Relaxed crystal structures

Ba2SrO3 (Immm), relaxed in r2SCAN0:
{"group": "Immm", "cell": {"a": 3.795, "b": 5.398, "c": 11.503}, "sites": [["Ba", "4i", 0, 0, 0.3346], ["Sr", "2a", 0, 0, 0], ["O", "2d", 0.5, 0, 0.5], ["O", "4j", 0.5, 0, 0.1541]]}

Ba24Sr11MgO36 (Pm), relaxed in r2SCAN0:
{"group": "Pm", "cell": {"a": 10.786, "b": 11.479, "c": 11.397, "beta": 90.23}, "sites": [["Ba", "2c", 0, 0.1633, 0], ["Ba", "2c", 0.0001, 0.1647, 0.3315], ["Ba", "2c", 0.0012, 0.1685, 0.6659], ["Ba", "2c", 0.2427, 0.336, 0.8243], ["Ba", "2c", 0.2512, 0.3342, 0.1579], ["Ba", "2c", 0.2561, 0.3303, 0.4893], ["Ba", "2c", 0.5004, 0.1668, 0.9935], ["Ba", "2c", 0.502, 0.1661, 0.6637], ["Ba", "2c", 0.5034, 0.1654, 0.3289], ["Ba", "2c", 0.7506, 0.3343, 0.1596], ["Ba", "2c", 0.753, 0.3384, 0.4979], ["Ba", "2c", 0.7561, 0.3379, 0.8246], ["Sr", "1a", 0.2503, 0, 0.8298], ["Sr", "1a", 0.2514, 0, 0.4973], ["Sr", "1a", 0.253, 0, 0.1639], ["Sr", "1a", 0.7488, 0, 0.1635], ["Sr", "1a", 0.7516, 0, 0.498], ["Sr", "1a", 0.7516, 0, 0.8303], ["Sr", "1b", 0.0005, 0.5, 0.992], ["Sr", "1b", 0.0018, 0.5, 0.3229], ["Sr", "1b", 0.4998, 0.5, 0.9918], ["Sr", "1b", 0.5012, 0.5, 0.6621], ["Sr", "1b", 0.5022, 0.5, 0.3266], ["Mg", "1b", 0.0412, 0.5, 0.606], ["O", "1a", 0.0007, 0, 0.4989], ["O", "1a", 0.0011, 0, 0.8284], ["O", "1a", 0.5002, 0, 0.1637], ["O", "1a", 0.5002, 0, 0.4959], ["O", "1a", 0.5009, 0, 0.8283], ["O", "1a", 0.9993, 0, 0.1748], ["O", "1b", 0.2179, 0.5, 0.6527], ["O", "1b", 0.2489, 0.5, 0.9929], ["O", "1b", 0.2507, 0.5, 0.3277], ["O", "1b", 0.7245, 0.5, 0.661], ["O", "1b", 0.75, 0.5, 0.9942], ["O", "1b", 0.7515, 0.5, 0.3284], ["O", "2c", 0.0009, 0.345, 0.1692], ["O", "2c", 0.0046, 0.3621, 0.5099], ["O", "2c", 0.2505, 0.1538, 0.9951], ["O", "2c", 0.2499, 0.1549, 0.3289], ["O", "2c", 0.2508, 0.1551, 0.6607], ["O", "2c", 0.4954, 0.3455, 0.8287], ["O", "2c", 0.4999, 0.346, 0.4954], ["O", "2c", 0.5005, 0.3457, 0.1628], ["O", "2c", 0.7491, 0.1533, 0.9966], ["O", "2c", 0.7514, 0.1555, 0.3306], ["O", "2c", 0.7518, 0.155, 0.6618], ["O", "2c", 0.9991, 0.3321, 0.8483]]}

Ba24Sr11CuO36 (Pm), relaxed in r2SCAN0:
{"group": "Pm", "cell": {"a": 10.787, "b": 11.467, "c": 11.438, "beta": 90.38}, "sites": [["Ba", "2c", 0, 0.1614, 0], ["Ba", "2c", 0, 0.1649, 0.3302], ["Ba", "2c", 0.0016, 0.1693, 0.6652], ["Ba", "2c", 0.2398, 0.3356, 0.8219], ["Ba", "2c", 0.2516, 0.3339, 0.1541], ["Ba", "2c", 0.2606, 0.3279, 0.4833], ["Ba", "2c", 0.5006, 0.1669, 0.9909], ["Ba", "2c", 0.5028, 0.1665, 0.662], ["Ba", "2c", 0.5057, 0.165, 0.3266], ["Ba", "2c", 0.7507, 0.334, 0.157], ["Ba", "2c", 0.7535, 0.3414, 0.4977], ["Ba", "2c", 0.7571, 0.3388, 0.8223], ["Sr", "1a", 0.2507, 0, 0.8277], ["Sr", "1a", 0.2518, 0, 0.4956], ["Sr", "1a", 0.2545, 0, 0.1625], ["Sr", "1a", 0.7489, 0, 0.1618], ["Sr", "1a", 0.752, 0, 0.8285], ["Sr", "1a", 0.7528, 0, 0.4967], ["Sr", "1b", 0.0002, 0.5, 0.9894], ["Sr", "1b", 0.0022, 0.5, 0.316], ["Sr", "1b", 0.497, 0.5, 0.6606], ["Sr", "1b", 0.4993, 0.5, 0.9886], ["Sr", "1b", 0.5033, 0.5, 0.3228], ["Cu", "1b", 0.0621, 0.5, 0.58], ["O", "1a", 0.0007, 0, 0.4989], ["O", "1a", 0.0017, 0, 0.8233], ["O", "1a", 0.5004, 0, 0.1621], ["O", "1a", 0.5, 0, 0.4943], ["O", "1a", 0.5011, 0, 0.8251], ["O", "1a", 0.9988, 0, 0.177], ["O", "1b", 0.224, 0.5, 0.65], ["O", "1b", 0.2483, 0.5, 0.99], ["O", "1b", 0.2526, 0.5, 0.3243], ["O", "1b", 0.7163, 0.5, 0.6604], ["O", "1b", 0.7493, 0.5, 0.992], ["O", "1b", 0.7506, 0.5, 0.3254], ["O", "2c", 0.0011, 0.3439, 0.1664], ["O", "2c", 0.0055, 0.3661, 0.5], ["O", "2c", 0.2509, 0.153, 0.9925], ["O", "2c", 0.2506, 0.1549, 0.3266], ["O", "2c", 0.2506, 0.1561, 0.6574], ["O", "2c", 0.4931, 0.3446, 0.8272], ["O", "2c", 0.5005, 0.3453, 0.1601], ["O", "2c", 0.5006, 0.3455, 0.4919], ["O", "2c", 0.7486, 0.1524, 0.9948], ["O", "2c", 0.752, 0.1559, 0.3293], ["O", "2c", 0.7528, 0.1558, 0.6596], ["O", "2c", 0.998, 0.3267, 0.8536]]}

Ba24Sr11AlO36 (Pm), relaxed in r2SCAN0:
{"group": "Pm", "cell": {"a": 10.786, "b": 11.468, "c": 11.447, "beta": 90.39}, "sites": [["Ba", "2c", 0, 0.1586, 0], ["Ba", "2c", 0.0001, 0.1648, 0.6712], ["Ba", "2c", 0.2379, 0.3411, 0.1837], ["Ba", "2c", 0.2483, 0.3416, 0.5058], ["Ba", "2c", 0.2487, 0.3339, 0.8474], ["Ba", "2c", 0.4948, 0.1654, 0.6765], ["Ba", "2c", 0.4973, 0.1673, 0.3407], ["Ba", "2c", 0.4987, 0.1677, 0.0131], ["Ba", "2c", 0.7404, 0.3286, 0.521], ["Ba", "2c", 0.7482, 0.3335, 0.8504], ["Ba", "2c", 0.763, 0.3354, 0.1816], ["Ba", "2c", 0.9983, 0.1682, 0.3362], ["Sr", "1a", 0.2481, 0, 0.5056], ["Sr", "1a", 0.2486, 0, 0.1737], ["Sr", "1a", 0.2523, 0, 0.84], ["Sr", "1a", 0.7439, 0, 0.8399], ["Sr", "1a", 0.7484, 0, 0.1749], ["Sr", "1a", 0.7476, 0, 0.5069], ["Sr", "1b", 0.4971, 0.5, 0.6819], ["Sr", "1b", 0.5005, 0.5, 0.0166], ["Sr", "1b", 0.505, 0.5, 0.3431], ["Sr", "1b", 0.9963, 0.5, 0.6881], ["Sr", "1b", 0.9989, 0.5, 0.0127], ["Al", "1b", 0.959, 0.5, 0.4104], ["O", "1a", 0.0023, 0, 0.8208], ["O", "1a", 0.4982, 0, 0.1784], ["O", "1a", 0.5, 0, 0.5087], ["O", "1a", 0.4999, 0, 0.8409], ["O", "1a", 0.9981, 0, 0.1802], ["O", "1a", 0.9993, 0, 0.5017], ["O", "1b", 0.2478, 0.5, 0.6773], ["O", "1b", 0.2504, 0.5, 0.0124], ["O", "1b", 0.2929, 0.5, 0.3454], ["O", "1b", 0.745, 0.5, 0.6812], ["O", "1b", 0.7521, 0.5, 0.0145], ["O", "1b", 0.7991, 0.5, 0.3641], ["O", "2c", 0.2468, 0.1565, 0.3435], ["O", "2c", 0.2484, 0.1564, 0.673], ["O", "2c", 0.2515, 0.1519, 0.0078], ["O", "2c", 0.4993, 0.3454, 0.5119], ["O", "2c", 0.4988, 0.3451, 0.8437], ["O", "2c", 0.5097, 0.3448, 0.177], ["O", "2c", 0.7485, 0.153, 0.0115], ["O", "2c", 0.7497, 0.1548, 0.677], ["O", "2c", 0.7496, 0.1564, 0.3458], ["O", "2c", 0.9872, 0.3736, 0.4996], ["O", "2c", 0.9983, 0.3432, 0.834], ["O", "2c", 0.9999, 0.322, 0.1402]]}

Ba24Sr11TiO36 (P1), relaxed in r2SCAN:
{"group": "P1", "cell": {"a": 11.545, "b": 11.4, "c": 10.807, "alpha": 90.06, "beta": 90.01, "gamma": 89.65}, "sites": [["Ba", "1a", 0.6654, 0, 0], ["Ba", "1a", 0.8442, 0.1597, 0.7529], ["Ba", "1a", 0.1713, 0.1671, 0.2434], ["Ba", "1a", 0.3436, 0.3399, -0.0016], ["Ba", "1a", 0.671, 0.3318, 0.5012], ["Ba", "1a", 0.8394, 0.4992, 0.2508], ["Ba", "1a", 0.1707, 0.4994, 0.7494], ["Ba", "1a", 0.3374, 0.6683, 0.5016], ["Ba", "1a", 0.6726, 0.6709, -0.0014], ["Ba", "1a", 0.8401, 0.8367, 0.746], ["Ba", "1a", 0.1711, 0.8308, 0.2493], ["Ba", "1a", 0.3324, 0.0069, 0.0001], ["Ba", "1a", 0.668, 0.0008, 0.5004], ["Ba", "1a", 0.8369, 0.1665, 0.2477], ["Ba", "1a", 0.1651, 0.1619, 0.7561], ["Ba", "1a", 0.337, 0.3323, 0.5007], ["Ba", "1a", 0.6654, 0.3409, -0.0014], ["Ba", "1a", 0.84, 0.4991, 0.7492], ["Ba", "1a", 0.1711, 0.4988, 0.2506], ["Ba", "1a", 0.3465, 0.665, -0.0013], ["Ba", "1a", 0.6696, 0.667, 0.5013], ["Ba", "1a", 0.8324, 0.8298, 0.2552], ["Ba", "1a", 0.1624, 0.8386, 0.7526], ["Ba", "1a", 0.3365, 0.0019, 0.5006], ["Ti", "1a", 0.9792, 0.972, 0.036], ["Sr", "1a", 0.5035, 0.1678, 0.2501], ["Sr", "1a", 0.0048, 0.3314, 0.4991], ["Sr", "1a", 0.5057, 0.5018, 0.745], ["Sr", "1a", 0.0024, 0.6648, 0.0008], ["Sr", "1a", 0.5025, 0.8349, 0.2506], ["Sr", "1a", 0.0045, 0.0001, 0.4959], ["Sr", "1a", 0.5037, 0.1678, 0.7498], ["Sr", "1a", 0.0136, 0.333, 0.0006], ["Sr", "1a", 0.5056, 0.5017, 0.2543], ["Sr", "1a", 0.0044, 0.6658, 0.4993], ["Sr", "1a", 0.5024, 0.8354, 0.7495], ["O", "1a", 0.0019, -0.0022, 0.7161], ["O", "1a", 0.888, 0.1115, 0.0025], ["O", "1a", 0.6587, 0.0006, 0.7511], ["O", "1a", 0.5061, 0.1672, -0.0001], ["O", "1a", 0.3518, 0.3347, 0.2503], ["O", "1a", 0.1799, 0.1924, 0.0015], ["O", "1a", 0.003, 0.3308, 0.2454], ["O", "1a", 0.851, 0.4991, 0.5001], ["O", "1a", 0.6605, 0.331, 0.246], ["O", "1a", 0.5054, 0.5011, 0.4996], ["O", "1a", 0.3486, 0.6679, 0.752], ["O", "1a", 0.1565, 0.5004, 0.5], ["O", "1a", 0.0046, 0.6687, 0.7537], ["O", "1a", 0.8647, 0.8494, 0.0031], ["O", "1a", 0.6584, 0.6683, 0.7506], ["O", "1a", 0.5026, 0.835, -0.0001], ["O", "1a", 0.3488, -0.0004, 0.2484], ["O", "1a", 0.1155, 0.8706, 0.0052], ["O", "1a", 0.0024, -0.0054, 0.2147], ["O", "1a", 0.8503, 0.1657, 0.4945], ["O", "1a", 0.6581, 0.0001, 0.2495], ["O", "1a", 0.5046, 0.1669, 0.4999], ["O", "1a", 0.3525, 0.3359, 0.7483], ["O", "1a", 0.1582, 0.1678, 0.4959], ["O", "1a", 0.0029, 0.3303, 0.7546], ["O", "1a", 0.8509, 0.4986, 0.0002], ["O", "1a", 0.6603, 0.3321, 0.7523], ["O", "1a", 0.5132, 0.5085, -0.0008], ["O", "1a", 0.3486, 0.6675, 0.2467], ["O", "1a", 0.1569, 0.5084, 0.0001], ["O", "1a", 0.004, 0.6675, 0.2483], ["O", "1a", 0.8501, 0.8319, 0.4982], ["O", "1a", 0.6576, 0.6675, 0.2486], ["O", "1a", 0.5028, 0.8336, 0.4998], ["O", "1a", 0.3485, 0.0001, 0.7517], ["O", "1a", 0.1578, 0.8332, 0.4962]]}

Ba24Sr11LuO36 (Pmmm), relaxed in r2SCAN0:
{"group": "Pmmm", "cell": {"a": 10.734, "b": 11.33, "c": 11.505}, "sites": [["Ba", "2q", 0, 0, 0.3349], ["Ba", "2s", 0.5, 0, 0.3339], ["Ba", "4u", 0, 0.3326, 0.3339], ["Ba", "4v", 0.5, 0.3344, 0.3361], ["Ba", "4x", 0.2496, 0.5, 0.1653], ["Ba", "8A", 0.2523, 0.1658, 0.1656], ["Sr", "1a", 0, 0, 0], ["Sr", "2l", 0.2479, 0.5, 0.5], ["Sr", "2m", 0, 0.3326, 0], ["Sr", "2o", 0.5, 0.331, 0], ["Sr", "4z", 0.2498, 0.1663, 0.5], ["Lu", "1b", 0.5, 0, 0], ["O", "1g", 0, 0.5, 0.5], ["O", "1h", 0.5, 0.5, 0.5], ["O", "2i", 0.2815, 0, 0], ["O", "2n", 0, 0.1678, 0.5], ["O", "2p", 0.5, 0.1682, 0.5], ["O", "2r", 0, 0.5, 0.153], ["O", "2t", 0.5, 0.5, 0.1537], ["O", "4u", 0, 0.1624, 0.1502], ["O", "4v", 0.5, 0.1477, 0.1386], ["O", "4w", 0.2504, 0, 0.3458], ["O", "4y", 0.2519, 0.3318, 0], ["O", "8A", 0.2516, 0.3329, 0.3454]]}

Ba24Sr11InO36 (Pm), relaxed in r2SCAN:
{"group": "Pm", "cell": {"a": 10.842, "b": 11.539, "c": 11.476, "beta": 90.18}, "sites": [["Ba", "2c", 0, 0.1614, 0], ["Ba", "2c", 0.0001, 0.1649, 0.3301], ["Ba", "2c", 0.0016, 0.167, 0.665], ["Ba", "2c", 0.2434, 0.3338, 0.8242], ["Ba", "2c", 0.2515, 0.3338, 0.155], ["Ba", "2c", 0.2575, 0.33, 0.4851], ["Ba", "2c", 0.5022, 0.1662, 0.6616], ["Ba", "2c", 0.5019, 0.1668, 0.9912], ["Ba", "2c", 0.5037, 0.165, 0.326], ["Ba", "2c", 0.7495, 0.3386, 0.4947], ["Ba", "2c", 0.7515, 0.3343, 0.1564], ["Ba", "2c", 0.7579, 0.3393, 0.8206], ["Sr", "1a", 0.2514, 0, 0.828], ["Sr", "1a", 0.2518, 0, 0.4952], ["Sr", "1a", 0.254, 0, 0.1621], ["Sr", "1a", 0.7488, 0, 0.162], ["Sr", "1a", 0.7515, 0, 0.8283], ["Sr", "1a", 0.7517, 0, 0.496], ["Sr", "1b", 0.0016, 0.5, 0.9903], ["Sr", "1b", 0.0031, 0.5, 0.3184], ["Sr", "1b", 0.4963, 0.5, 0.6598], ["Sr", "1b", 0.5006, 0.5, 0.9889], ["Sr", "1b", 0.5021, 0.5, 0.3224], ["In", "1b", 0.0267, 0.5, 0.6213], ["O", "1a", 0.0009, 0, 0.4987], ["O", "1a", 0.0015, 0, 0.8245], ["O", "1a", 0.5005, 0, 0.494], ["O", "1a", 0.5006, 0, 0.1615], ["O", "1a", 0.5014, 0, 0.8252], ["O", "1a", 0.9995, 0, 0.1754], ["O", "1b", 0.2288, 0.5, 0.6487], ["O", "1b", 0.2495, 0.5, 0.9901], ["O", "1b", 0.2528, 0.5, 0.3236], ["O", "1b", 0.7151, 0.5, 0.6569], ["O", "1b", 0.7505, 0.5, 0.9908], ["O", "1b", 0.7514, 0.5, 0.3258], ["O", "2c", 0.0009, 0.3263, 0.8538], ["O", "2c", 0.0015, 0.3452, 0.1664], ["O", "2c", 0.007, 0.3574, 0.4973], ["O", "2c", 0.2507, 0.1545, 0.3262], ["O", "2c", 0.2509, 0.1553, 0.6583], ["O", "2c", 0.2517, 0.1533, 0.9922], ["O", "2c", 0.4955, 0.3445, 0.8274], ["O", "2c", 0.5001, 0.3451, 0.4913], ["O", "2c", 0.5013, 0.3458, 0.1599], ["O", "2c", 0.7492, 0.1527, 0.9941], ["O", "2c", 0.751, 0.1554, 0.3282], ["O", "2c", 0.7522, 0.1554, 0.6594]]}

Ba24Sr11YbO36 (Pmm2), relaxed in r2SCAN:
{"group": "Pmm2", "cell": {"a": 11.397, "b": 11.544, "c": 10.812}, "sites": [["Ba", "2g", 0, 0.3349, 0], ["Ba", "2g", 0, 0.3349, 0.4997], ["Ba", "2h", 0.5, 0.1657, 0.2495], ["Ba", "2h", 0.5, 0.1668, 0.7497], ["Ba", "4i", 0.1662, 0.1647, 0.75], ["Ba", "4i", 0.1674, 0.1662, 0.2497], ["Ba", "4i", 0.3343, 0.335, 0.5011], ["Ba", "4i", 0.3345, 0.3352, 0.9974], ["Sr", "1a", 0, 0, 0.0014], ["Sr", "1a", 0, 0, 0.4985], ["Sr", "1d", 0.5, 0.5, 0.2425], ["Sr", "2e", 0.3336, 0, 0.4997], ["Sr", "2e", 0.3335, 0, 0.9998], ["Sr", "2f", 0.1674, 0.5, 0.2496], ["Sr", "2f", 0.1691, 0.5, 0.7497], ["Yb", "1d", 0.5, 0.5, 0.7433], ["O", "1a", 0, 0, 0.2507], ["O", "1a", 0, 0, 0.7501], ["O", "1d", 0.5, 0.5, 0.5277], ["O", "1d", 0.5, 0.5, 0.9997], ["O", "2e", 0.3318, 0, 0.75], ["O", "2e", 0.3326, 0, 0.2502], ["O", "2f", 0.1675, 0.5, 0.5015], ["O", "2f", 0.1673, 0.5, 0.999], ["O", "2g", 0, 0.3454, 0.7499], ["O", "2g", 0, 0.3462, 0.25], ["O", "2h", 0.5, 0.1539, 0.5001], ["O", "2h", 0.5, 0.1537, 0.9996], ["O", "4i", 0.167, 0.1544, 0.5015], ["O", "4i", 0.1666, 0.1541, 0.9991], ["O", "4i", 0.3353, 0.3476, 0.2508], ["O", "4i", 0.346, 0.3564, 0.7504]]}

Ba24Sr11ZrO36 (Pmmm), relaxed in r2SCAN:
{"group": "Pmmm", "cell": {"a": 10.775, "b": 11.353, "c": 11.544}, "sites": [["Ba", "2q", 0, 0, 0.3349], ["Ba", "2s", 0.5, 0, 0.3347], ["Ba", "4u", 0, 0.3326, 0.3335], ["Ba", "4v", 0.5, 0.3353, 0.3369], ["Ba", "4x", 0.2498, 0.5, 0.1651], ["Ba", "8A", 0.2528, 0.166, 0.1663], ["Sr", "1a", 0, 0, 0], ["Sr", "2l", 0.2473, 0.5, 0.5], ["Sr", "2m", 0, 0.3327, 0], ["Sr", "2o", 0.5, 0.3321, 0], ["Sr", "4z", 0.2498, 0.1663, 0.5], ["Zr", "1b", 0.5, 0, 0], ["O", "1g", 0, 0.5, 0.5], ["O", "1h", 0.5, 0.5, 0.5], ["O", "2i", 0.2962, 0, 0], ["O", "2n", 0, 0.1679, 0.5], ["O", "2p", 0.5, 0.1676, 0.5], ["O", "2r", 0, 0.5, 0.1528], ["O", "2t", 0.5, 0.5, 0.1522], ["O", "4u", 0, 0.1615, 0.1495], ["O", "4v", 0.5, 0.1381, 0.1306], ["O", "4w", 0.2509, 0, 0.3453], ["O", "4y", 0.253, 0.3303, 0], ["O", "8A", 0.252, 0.3322, 0.345]]}

Ba24Sr11VO36 (P1), relaxed in r2SCAN:
{"group": "P1", "cell": {"a": 11.528, "b": 11.401, "c": 10.818, "alpha": 90.03, "beta": 90.03, "gamma": 89.69}, "sites": [["Ba", "1a", 0.6654, 0, 0], ["Ba", "1a", 0.8389, 0.1585, 0.7546], ["Ba", "1a", 0.164, 0.1639, 0.2424], ["Ba", "1a", 0.3375, 0.3381, -0.0023], ["Ba", "1a", 0.6664, 0.3297, 0.4995], ["Ba", "1a", 0.8341, 0.4974, 0.2493], ["Ba", "1a", 0.1648, 0.4975, 0.749], ["Ba", "1a", 0.3309, 0.6678, 0.4996], ["Ba", "1a", 0.6674, 0.67, -0.0024], ["Ba", "1a", 0.8359, 0.8357, 0.7475], ["Ba", "1a", 0.1621, 0.8313, 0.2438], ["Ba", "1a", 0.3266, 0.0035, -0.0007], ["Ba", "1a", 0.6638, -0.0001, 0.4994], ["Ba", "1a", 0.8332, 0.1628, 0.2431], ["Ba", "1a", 0.1597, 0.1601, 0.7547], ["Ba", "1a", 0.3319, 0.3311, 0.4992], ["Ba", "1a", 0.6614, 0.3376, -0.0022], ["Ba", "1a", 0.8347, 0.4978, 0.7484], ["Ba", "1a", 0.1653, 0.4973, 0.2488], ["Ba", "1a", 0.3387, 0.6651, -0.0021], ["Ba", "1a", 0.6647, 0.6665, 0.4996], ["Ba", "1a", 0.83, 0.8302, 0.2509], ["Ba", "1a", 0.1571, 0.8367, 0.7543], ["Ba", "1a", 0.3305, -0.0004, 0.4991], ["V", "1a", 0.9737, 0.9731, 0.0355], ["Sr", "1a", 0.4979, 0.1663, 0.2486], ["Sr", "1a", -0.001, 0.3296, 0.4981], ["Sr", "1a", 0.5003, 0.5005, 0.7443], ["Sr", "1a", -0.0015, 0.6669, 0.0001], ["Sr", "1a", 0.4973, 0.8338, 0.2491], ["Sr", "1a", -0.0011, -0.0012, 0.494], ["Sr", "1a", 0.4983, 0.166, 0.7494], ["Sr", "1a", 0.0046, 0.3277, -0.0003], ["Sr", "1a", 0.5002, 0.5005, 0.2526], ["Sr", "1a", -0.0006, 0.6653, 0.4984], ["Sr", "1a", 0.4977, 0.8343, 0.749], ["O", "1a", -0.0026, -0.003, 0.7165], ["O", "1a", 0.8724, 0.1285, 0.0016], ["O", "1a", 0.653, -0.0013, 0.7497], ["O", "1a", 0.5005, 0.1663, -0.0014], ["O", "1a", 0.3462, 0.3339, 0.2491], ["O", "1a", 0.174, 0.1888, -0.0006], ["O", "1a", -0.0017, 0.3303, 0.2454], ["O", "1a", 0.8448, 0.498, 0.4989], ["O", "1a", 0.6536, 0.3314, 0.2456], ["O", "1a", 0.5005, 0.5002, 0.4984], ["O", "1a", 0.3436, 0.6661, 0.7504], ["O", "1a", 0.152, 0.4993, 0.4989], ["O", "1a", -0.0014, 0.6662, 0.7501], ["O", "1a", 0.855, 0.8438, 0.0003], ["O", "1a", 0.6539, 0.667, 0.7489], ["O", "1a", 0.4973, 0.8332, -0.0014], ["O", "1a", 0.3437, -0.0012, 0.2476], ["O", "1a", 0.1215, 0.856, 0.0023], ["O", "1a", -0.0028, -0.0036, 0.2247], ["O", "1a", 0.8445, 0.1652, 0.495], ["O", "1a", 0.6515, -0.0017, 0.2494], ["O", "1a", 0.4989, 0.1654, 0.4988], ["O", "1a", 0.3466, 0.3343, 0.747], ["O", "1a", 0.1543, 0.1674, 0.4953], ["O", "1a", -0.0018, 0.3296, 0.7518], ["O", "1a", 0.8436, 0.4953, -0.0012], ["O", "1a", 0.6545, 0.3312, 0.7506], ["O", "1a", 0.5072, 0.5067, -0.0026], ["O", "1a", 0.3441, 0.6653, 0.2459], ["O", "1a", 0.1533, 0.5067, -0.0011], ["O", "1a", -0.002, 0.6647, 0.2481], ["O", "1a", 0.8443, 0.8314, 0.4963], ["O", "1a", 0.6532, 0.6664, 0.2471], ["O", "1a", 0.4979, 0.8324, 0.4987], ["O", "1a", 0.3434, -0.001, 0.7501], ["O", "1a", 0.1531, 0.8315, 0.4956]]}

Ba24Sr11GaO36 (Pm), relaxed in r2SCAN0:
{"group": "Pm", "cell": {"a": 10.783, "b": 11.475, "c": 11.443, "beta": 90.4}, "sites": [["Ba", "2c", 0, 0.1598, 0], ["Ba", "2c", 0.0002, 0.1647, 0.3291], ["Ba", "2c", 0.0017, 0.1682, 0.6644], ["Ba", "2c", 0.2383, 0.3353, 0.8197], ["Ba", "2c", 0.2518, 0.3336, 0.1513], ["Ba", "2c", 0.2592, 0.3293, 0.481], ["Ba", "2c", 0.5011, 0.1674, 0.9884], ["Ba", "2c", 0.5024, 0.1669, 0.6602], ["Ba", "2c", 0.5048, 0.1653, 0.3245], ["Ba", "2c", 0.7514, 0.3341, 0.1544], ["Ba", "2c", 0.7518, 0.3407, 0.4948], ["Ba", "2c", 0.76, 0.3399, 0.8188], ["Sr", "1a", 0.2514, 0, 0.826], ["Sr", "1a", 0.2521, 0, 0.4938], ["Sr", "1a", 0.2554, 0, 0.1608], ["Sr", "1a", 0.748, 0, 0.1607], ["Sr", "1a", 0.7514, 0, 0.827], ["Sr", "1a", 0.7521, 0, 0.4951], ["Sr", "1b", 0.0009, 0.5, 0.9884], ["Sr", "1b", 0.0041, 0.5, 0.3145], ["Sr", "1b", 0.497, 0.5, 0.6579], ["Sr", "1b", 0.4995, 0.5, 0.9854], ["Sr", "1b", 0.503, 0.5, 0.3197], ["Ga", "1b", 0.0382, 0.5, 0.5981], ["O", "1a", 0.0008, 0, 0.4986], ["O", "1a", 0.0018, 0, 0.8213], ["O", "1a", 0.5003, 0, 0.16], ["O", "1a", 0.5001, 0, 0.4923], ["O", "1a", 0.5017, 0, 0.8229], ["O", "1a", 0.9984, 0, 0.1778], ["O", "1b", 0.2119, 0.5, 0.6388], ["O", "1b", 0.2483, 0.5, 0.9868], ["O", "1b", 0.2546, 0.5, 0.3202], ["O", "1b", 0.7123, 0.5, 0.6563], ["O", "1b", 0.7496, 0.5, 0.9892], ["O", "1b", 0.7523, 0.5, 0.3241], ["O", "2c", 0.0017, 0.3438, 0.1663], ["O", "2c", 0.0118, 0.3679, 0.4988], ["O", "2c", 0.2514, 0.1533, 0.9895], ["O", "2c", 0.2505, 0.1546, 0.3238], ["O", "2c", 0.2506, 0.1561, 0.6555], ["O", "2c", 0.4918, 0.3449, 0.8243], ["O", "2c", 0.5012, 0.3453, 0.1576], ["O", "2c", 0.5015, 0.3454, 0.4894], ["O", "2c", 0.7486, 0.1522, 0.993], ["O", "2c", 0.7516, 0.1562, 0.3277], ["O", "2c", 0.753, 0.1562, 0.6576], ["O", "2c", 0.9993, 0.3238, 0.8576]]}

Ba24Sr11CrO36 (Pm), relaxed in r2SCAN0:
{"group": "Pm", "cell": {"a": 11.345, "b": 10.806, "c": 11.477, "beta": 90.27}, "sites": [["Ba", "1a", 0, 0, 0], ["Ba", "1a", 0, 0, 0.3338], ["Ba", "1a", 0.3302, 0, 0.9979], ["Ba", "1a", 0.3317, 0, 0.3322], ["Ba", "1a", 0.6669, 0, 0.9992], ["Ba", "1a", 0.6677, 0, 0.333], ["Ba", "1b", 0.003, 0.5, 0.3378], ["Ba", "1b", 0.3366, 0.5, 0.3284], ["Ba", "1b", 0.3376, 0.5, 0.004], ["Ba", "1b", 0.6638, 0.5, 0.3248], ["Ba", "1b", 0.6699, 0.5, 0.9969], ["Ba", "1b", 0.9998, 0.5, 0.0018], ["Ba", "2c", 0.1598, 0.2543, 0.8269], ["Ba", "2c", 0.1616, 0.2547, 0.5033], ["Ba", "2c", 0.4981, 0.2491, 0.8304], ["Ba", "2c", 0.4977, 0.2496, 0.4992], ["Ba", "2c", 0.8351, 0.2481, 0.8294], ["Ba", "2c", 0.8354, 0.2535, 0.5054], ["Sr", "1a", 0.3303, 0, 0.6652], ["Sr", "1a", 0.6656, 0, 0.665], ["Sr", "1a", 0.9996, 0, 0.6648], ["Sr", "1b", 0.3276, 0.5, 0.66], ["Sr", "1b", 0.6657, 0.5, 0.6665], ["Sr", "2c", 0.1666, 0.2496, 0.1662], ["Sr", "2c", 0.5005, 0.2457, 0.1641], ["Sr", "2c", 0.8339, 0.2492, 0.1667], ["Cr", "1b", 0.9728, 0.5, 0.6894], ["O", "1a", 0.1652, 0, 0.1653], ["O", "1a", 0.1678, 0, 0.8215], ["O", "1a", 0.1706, 0, 0.5078], ["O", "1a", 0.4983, 0, 0.8192], ["O", "1a", 0.5004, 0, 0.1636], ["O", "1a", 0.4997, 0, 0.5125], ["O", "1a", 0.8294, 0, 0.5092], ["O", "1a", 0.8293, 0, 0.8218], ["O", "1a", 0.8332, 0, 0.1664], ["O", "1b", 0.1232, 0.5, 0.7922], ["O", "1b", 0.1668, 0.5, 0.1642], ["O", "1b", 0.1849, 0.5, 0.4933], ["O", "1b", 0.4961, 0.5, 0.8211], ["O", "1b", 0.5059, 0.5, 0.158], ["O", "1b", 0.5069, 0.5, 0.5106], ["O", "1b", 0.8328, 0.5, 0.1671], ["O", "1b", 0.8438, 0.5, 0.8112], ["O", "1b", 0.8615, 0.5, 0.5468], ["O", "2c", 0.3308, 0.2548, 0.6664], ["O", "2c", 0.3316, 0.253, 0.0098], ["O", "2c", 0.3351, 0.2494, 0.3175], ["O", "2c", 0.6661, 0.2527, 0.3206], ["O", "2c", 0.6658, 0.2527, 0.6659], ["O", "2c", 0.6672, 0.2513, 0.0103], ["O", "2c", 0.9982, 0.2281, 0.6652], ["O", "2c", 0.999, 0.2505, 0.0116], ["O", "2c", 0.999, 0.2515, 0.3206]]}
